Relaxed surfaces of SrLaO4 (Cm)

Miller indices refer to the conventional cell with roughly a = 7.0 Å, b = 4.1 Å, c = 7.0 Å, beta = 96.7°. A slab's termination, or an adsorbate's site, needn't be the most stable one. Unless it was free, the lattice is the bulk crystal's, which may come from another functional.

A (11-1) slab (6 La, 24 O and 6 Sr atoms, net moment 6 μB), relaxed in r2SCAN with the first 12 atoms held:
36
Lattice="4.0335 0 0 1.0754 7.582 0 0 0 33.7964" pbc="T T F"
O 3.763 5.231 14.324
O 1.781 0.918 14.928
La 1.75 5.997 15.307
Sr 3.769 2.857 15.373
O 2.696 0.401 15.753
O 1.761 3.937 16.22
O 1.638 6.662 17.576
O 3.69 2.35 18.18
Sr 1.645 4.289 18.625
La 3.659 7.429 18.559
O 0.571 1.833 19.005
O 3.67 5.369 19.472
O 3.999 2.286 8.043
O 3.055 5.687 8.353
La 1.985 3.083 8.784
Sr 3.992 0.044 8.988
O 3.952 5.195 9.206
O 1.986 1.005 9.8
O 1.852 3.796 11.069
O 4.977 7.055 11.688
La 3.871 4.559 12.039
Sr 1.863 1.427 12.163
O 1.867 6.55 12.51
O 3.886 2.509 12.98
O 2.472 0.512 20.826
O 1.553 3.793 21.441
La 0.457 1.304 21.764
Sr 3.559 5.739 21.889
O 2.496 3.301 22.274
O 1.548 6.846 22.768
O 0.338 2.06 24.01
La 2.371 2.782 24.931
O 3.534 5.285 24.861
Sr 1.412 7.28 25.155
O 4.408 4.682 25.675
O 2.364 0.868 25.841
